Relaxed structures from a DFT study of the ligand transfer F* + TiCl4 → Cl* + TiFCl3, which hands Cl to a top Al atom (originally bonded to 2 O and 2 F) on amorphous Al2O3 with 7.2 F per nm²

They can include metastable forms and reference structures, such as a clean host or a free molecule. Learned potentials proposed many of the starting structures, and made any amorphous part.

A slab (Al36Cl4F8H6O53Ti), relaxed in r2SCAN+rVV10 with the first 52 atoms held:
108
Lattice="10.3634 0 0 -0.0736 10.699 0 0 0 27.5" pbc="T T F"
H 0.559 4.656 6
H 9.607 0.713 6.199
H 5.632 10.403 6.731
O 0.467 5.129 6.829
O 9.748 10.666 6.761
H 9.216 6.821 7.071
O 5.081 10.394 7.52
H 5.85 3.325 7.611
H 1.074 0.032 7.696
O 8.667 6.339 7.703
O 9.895 2.857 7.856
O 7.309 9.059 7.923
O 7.394 1.112 8.008
O 5.21 2.731 8.013
O 2.407 3.369 8.13
Al 9.449 4.684 8.081
Al 1.776 5.05 8.104
O 2.843 6.349 8.106
Al 8.641 10.293 8.097
O 1.708 0.529 8.281
Al 1.059 2.227 8.485
Al 5.694 1.061 8.626
O 7.882 4.029 8.639
O 9.609 8.793 8.656
Al 8.473 2.212 8.85
Al 5.698 9.097 8.78
Al 8.071 7.672 8.858
O 3.776 9.044 9.201
Al 3.864 3.176 9.336
O 0.419 4.942 9.326
O 9.387 0.712 9.424
Al 3.141 7.388 9.432
O 4.031 1.361 9.509
O 6.329 7.542 9.528
Al 2.936 10.63 9.5
O 5.972 10.427 9.972
Al 6.879 4.149 10.114
O 0.801 2.328 10.245
O 5.134 4.168 10.174
Al 10.305 8.272 10.16
O 1.593 7.613 10.329
O 9.011 7.104 10.36
O 7.605 2.534 10.503
O 2.728 4.054 10.619
Al 0.226 0.58 10.739
O 4.096 6.629 10.674
Al 0.954 4.024 10.781
O 1.936 10.629 10.955
O 7.274 5.504 11.122
Al 5.875 6.843 11.183
O 9.971 9.604 11.252
Al 4.009 4.947 11.604
Al 8.89 5.877 11.677
Al 5.935 10.169 11.749
O 10.037 4.469 11.921
Al 8.127 1.819 12.046
Al 1.953 7.295 12.014
O 9.856 1.351 12.201
O 6.332 8.42 12.218
O 7.233 0.43 12.444
O 2.375 5.715 12.434
O 5.291 5.862 12.557
Al 2.592 10.45 12.647
O 0.305 7.479 12.689
O 4.424 10.498 12.798
Al 10.046 9.184 12.934
O 2.324 1.624 13.004
O 2.741 8.543 12.973
O 7.986 3.123 13.252
O 3.821 4 13.258
Al 0.658 1.339 13.522
O 8.692 5.836 13.505
O 0.899 10.29 13.59
Al 9.611 4.132 13.78
Al 7.062 8.477 13.9
Al 3.568 2.424 14.015
O 8.828 8.51 13.956
Al 2.423 4.968 14.059
O 5.288 1.935 14.197
Al 5.204 5.796 14.258
Al 10.093 6.841 14.318
O 0.667 5.247 14.386
Al 6.719 2.897 14.49
Al 4.983 0.128 14.596
O 10.312 2.517 14.573
Al 2.904 7.935 14.621
O 3.54 6.293 14.808
O 6.512 6.993 14.754
O 6.475 9.889 14.805
F 3.36 0.807 15.018
O 6.241 4.546 14.983
Al 7.719 5.658 15.087
F 2.585 3.456 15.176
F 1.227 7.755 15.154
F 3.934 9.112 15.29
O 8.751 4.248 15.519
O 7.597 1.845 15.667
F 9.043 6.725 15.797
Al 9.166 2.614 15.922
Al 7.176 0.19 16.177
F 8.831 10.362 16.201
F 5.418 0.497 16.384
Cl 1.374 10.562 17.015
F 9.714 1.923 17.374
Ti 9.779 10.506 18.032
Cl 7.393 0.088 18.421
Cl 9.692 8.364 18.456
Cl 10.309 0.606 20.015

A slab (Al36Cl4F8H6O53Ti), relaxed in r2SCAN+rVV10 with the first 52 atoms held:
108
Lattice="10.3634 0 0 -0.0736 10.699 0 0 0 27.5" pbc="T T F"
H 0.559 4.656 6
H 9.607 0.713 6.199
H 5.632 10.403 6.731
O 0.467 5.129 6.829
O 9.748 10.666 6.761
H 9.216 6.821 7.071
O 5.081 10.394 7.52
H 5.85 3.325 7.611
H 1.074 0.032 7.696
O 8.667 6.339 7.703
O 9.895 2.857 7.856
O 7.309 9.059 7.923
O 7.394 1.112 8.008
O 5.21 2.731 8.013
O 2.407 3.369 8.13
Al 9.449 4.684 8.081
Al 1.776 5.05 8.104
O 2.843 6.349 8.106
Al 8.641 10.293 8.097
O 1.708 0.529 8.281
Al 1.059 2.227 8.485
Al 5.694 1.061 8.626
O 7.882 4.029 8.639
O 9.609 8.793 8.656
Al 8.473 2.212 8.85
Al 5.698 9.097 8.78
Al 8.071 7.672 8.858
O 3.776 9.044 9.201
Al 3.864 3.176 9.336
O 0.419 4.942 9.326
O 9.387 0.712 9.424
Al 3.141 7.388 9.432
O 4.031 1.361 9.509
O 6.329 7.542 9.528
Al 2.936 10.63 9.5
O 5.972 10.427 9.972
Al 6.879 4.149 10.114
O 0.801 2.328 10.245
O 5.134 4.168 10.174
Al 10.305 8.272 10.16
O 1.593 7.613 10.329
O 9.011 7.104 10.36
O 7.605 2.534 10.503
O 2.728 4.054 10.619
Al 0.226 0.58 10.739
O 4.096 6.629 10.674
Al 0.954 4.024 10.781
O 1.936 10.629 10.955
O 7.274 5.504 11.122
Al 5.875 6.843 11.183
O 9.971 9.604 11.252
Al 4.009 4.947 11.604
Al 5.91 10.11 11.645
Al 8.883 5.881 11.707
O 10.042 4.486 11.917
Al 1.982 7.359 12.042
Al 8.089 1.851 12.075
O 9.805 1.296 12.227
O 6.319 8.45 12.199
O 2.372 5.771 12.436
O 6.969 0.561 12.544
O 5.289 5.869 12.572
O 4.442 10.583 12.565
O 0.321 7.523 12.744
Al 2.608 10.454 12.685
Al 10.039 9.207 12.949
O 2.81 8.573 13.047
O 3.708 3.951 13.149
O 2.367 1.547 13.187
O 8.032 3.177 13.212
O 8.731 5.891 13.54
Al 0.643 1.311 13.575
O 0.912 10.271 13.598
Al 9.595 4.103 13.794
Al 5.55 0.561 13.906
Al 7.016 8.583 13.902
O 8.72 8.784 13.921
O 5.483 2.307 14.006
Al 2.469 4.944 14.03
Al 3.667 2.454 14.062
Al 5.247 5.931 14.281
Al 10.235 6.716 14.313
O 0.714 5.139 14.386
O 10.306 2.523 14.578
Al 6.919 3.154 14.616
O 6.528 7.128 14.748
Al 2.916 7.918 14.711
O 3.555 6.265 14.791
O 6.436 10.062 14.811
F 3.996 0.789 14.933
O 6.232 4.715 15.058
F 2.753 3.456 15.246
F 1.226 7.672 15.17
Al 7.738 5.782 15.258
O 8.625 4.176 15.444
O 7.545 1.846 15.686
F 3.745 8.919 15.715
F 9.208 6.772 15.761
Al 7.639 0.066 16.029
F 9.356 0.316 16.004
Al 9.211 2.52 16.007
F 7.829 8.995 16.702
F 9.772 2.555 17.553
Cl 7.141 6.251 17.679
Cl 6.498 0.172 18.001
Ti 6.804 8.467 18.239
Cl 4.72 8.211 18.79
Cl 7.96 8.564 20.05

A slab (Al36Cl4F8H6O53Ti), relaxed in r2SCAN+rVV10 with the first 52 atoms held:
108
Lattice="10.3634 0 0 -0.0736 10.699 0 0 0 27.5" pbc="T T F"
H 0.559 4.656 6
H 9.607 0.713 6.199
H 5.632 10.403 6.731
O 0.467 5.129 6.829
O 9.748 10.666 6.761
H 9.216 6.821 7.071
O 5.081 10.394 7.52
H 5.85 3.325 7.611
H 1.074 0.032 7.696
O 8.667 6.339 7.703
O 9.895 2.857 7.856
O 7.309 9.059 7.923
O 7.394 1.112 8.008
O 5.21 2.731 8.013
O 2.407 3.369 8.13
Al 9.449 4.684 8.081
Al 1.776 5.05 8.104
O 2.843 6.349 8.106
Al 8.641 10.293 8.097
O 1.708 0.529 8.281
Al 1.059 2.227 8.485
Al 5.694 1.061 8.626
O 7.882 4.029 8.639
O 9.609 8.793 8.656
Al 8.473 2.212 8.85
Al 5.698 9.097 8.78
Al 8.071 7.672 8.858
O 3.776 9.044 9.201
Al 3.864 3.176 9.336
O 0.419 4.942 9.326
O 9.387 0.712 9.424
Al 3.141 7.388 9.432
O 4.031 1.361 9.509
O 6.329 7.542 9.528
Al 2.936 10.63 9.5
O 5.972 10.427 9.972
Al 6.879 4.149 10.114
O 0.801 2.328 10.245
O 5.134 4.168 10.174
Al 10.305 8.272 10.16
O 1.593 7.613 10.329
O 9.011 7.104 10.36
O 7.605 2.534 10.503
O 2.728 4.054 10.619
Al 0.226 0.58 10.739
O 4.096 6.629 10.674
Al 0.954 4.024 10.781
O 1.936 10.629 10.955
O 7.274 5.504 11.122
Al 5.875 6.843 11.183
O 9.971 9.604 11.252
Al 4.009 4.947 11.604
Al 5.91 10.111 11.645
Al 8.883 5.881 11.706
O 10.041 4.486 11.917
Al 1.983 7.358 12.042
Al 8.089 1.851 12.074
O 9.804 1.296 12.227
O 6.319 8.45 12.199
O 2.372 5.77 12.435
O 6.968 0.562 12.544
O 5.289 5.869 12.571
O 4.441 10.583 12.564
O 0.322 7.522 12.744
Al 2.607 10.453 12.685
Al 10.039 9.206 12.949
O 2.81 8.573 13.05
O 2.365 1.548 13.187
O 8.031 3.177 13.212
O 3.708 3.951 13.15
O 8.731 5.89 13.539
Al 0.642 1.311 13.575
O 0.912 10.271 13.597
Al 9.594 4.104 13.792
Al 5.548 0.559 13.907
Al 7.016 8.582 13.902
O 8.721 8.78 13.921
O 5.481 2.305 14.011
Al 2.468 4.944 14.029
Al 3.665 2.454 14.062
Al 5.246 5.929 14.281
Al 10.234 6.717 14.314
O 0.713 5.14 14.385
O 10.306 2.525 14.576
Al 6.918 3.152 14.617
O 6.527 7.126 14.746
Al 2.915 7.917 14.715
O 3.554 6.264 14.791
O 6.435 10.061 14.809
F 3.991 0.784 14.931
O 6.231 4.714 15.058
F 2.751 3.455 15.246
F 1.225 7.672 15.172
Al 7.736 5.781 15.255
O 8.624 4.176 15.444
O 7.548 1.844 15.687
F 3.743 8.913 15.725
F 9.206 6.77 15.762
Al 7.642 0.064 16.026
F 9.359 0.307 15.992
Al 9.212 2.522 16.005
F 7.827 8.993 16.698
F 9.776 2.548 17.55
Cl 7.125 6.256 17.679
Cl 6.511 0.174 18.004
Ti 6.824 8.472 18.252
Cl 4.757 8.229 18.871
Cl 8.036 8.571 20.025

A slab (Al36ClF7H6O53), relaxed in r2SCAN+rVV10 with the first 52 atoms held:
103
Lattice="10.3634 0 0 -0.0736 10.699 0 0 0 27.5" pbc="T T F"
H 0.559 4.656 6
H 9.607 0.713 6.199
H 5.632 10.403 6.731
O 0.467 5.129 6.829
O 9.748 10.666 6.761
H 9.216 6.821 7.071
O 5.081 10.394 7.52
H 5.85 3.325 7.611
H 1.074 0.032 7.696
O 8.667 6.339 7.703
O 9.895 2.857 7.856
O 7.309 9.059 7.923
O 7.394 1.112 8.008
O 5.21 2.731 8.013
O 2.407 3.369 8.13
Al 9.449 4.684 8.081
Al 1.776 5.05 8.104
O 2.843 6.349 8.106
Al 8.641 10.293 8.097
O 1.708 0.529 8.281
Al 1.059 2.227 8.485
Al 5.694 1.061 8.626
O 7.882 4.029 8.639
O 9.609 8.793 8.656
Al 8.473 2.212 8.85
Al 5.698 9.097 8.78
Al 8.071 7.672 8.858
O 3.776 9.044 9.201
Al 3.864 3.176 9.336
O 0.419 4.942 9.326
O 9.387 0.712 9.424
Al 3.141 7.388 9.432
O 4.031 1.361 9.509
O 6.329 7.542 9.528
Al 2.936 10.63 9.5
O 5.972 10.427 9.972
Al 6.879 4.149 10.114
O 0.801 2.328 10.245
O 5.134 4.168 10.174
Al 10.305 8.272 10.16
O 1.593 7.613 10.329
O 9.011 7.104 10.36
O 7.605 2.534 10.503
O 2.728 4.054 10.619
Al 0.226 0.58 10.739
O 4.096 6.629 10.674
Al 0.954 4.024 10.781
O 1.936 10.629 10.955
O 7.274 5.504 11.122
Al 5.875 6.843 11.183
O 9.971 9.604 11.252
Al 4.009 4.947 11.604
Al 5.908 10.122 11.649
Al 8.89 5.891 11.679
O 10.033 4.493 11.903
Al 1.988 7.334 12.037
Al 8.093 1.86 12.081
O 9.795 1.28 12.243
O 6.339 8.455 12.198
O 2.366 5.735 12.417
O 6.952 0.588 12.541
O 5.286 5.871 12.578
O 4.434 10.579 12.574
O 0.32 7.494 12.7
Al 2.588 10.453 12.691
Al 10.048 9.175 12.932
O 2.825 8.539 13.037
O 8.03 3.181 13.239
O 3.721 3.947 13.185
O 2.311 1.522 13.266
O 8.697 5.895 13.498
O 0.946 10.206 13.55
Al 0.544 1.231 13.685
Al 9.625 4.151 13.746
Al 5.523 0.527 13.936
Al 7.028 8.541 13.897
O 8.771 8.577 13.923
Al 2.425 4.947 14.034
O 5.482 2.272 14.119
Al 3.629 2.439 14.099
Al 5.187 5.902 14.29
Al 10.14 6.824 14.321
O 0.672 5.243 14.383
O 0 2.653 14.547
Al 6.929 3.132 14.651
Al 2.869 7.923 14.716
O 3.505 6.262 14.796
O 6.486 7.109 14.75
O 6.539 10.065 14.767
F 3.982 0.735 14.947
F 9.464 0.281 14.956
O 6.229 4.709 15.066
Al 7.714 5.787 15.089
F 1.158 7.741 15.168
F 2.709 3.474 15.26
O 8.633 4.267 15.445
Al 7.912 0.126 15.749
F 3.714 8.916 15.708
O 7.703 1.893 15.754
F 9.063 6.767 15.791
Al 9.307 2.737 15.994
F 10.008 2.41 17.435
Cl 8.083 9.801 17.544
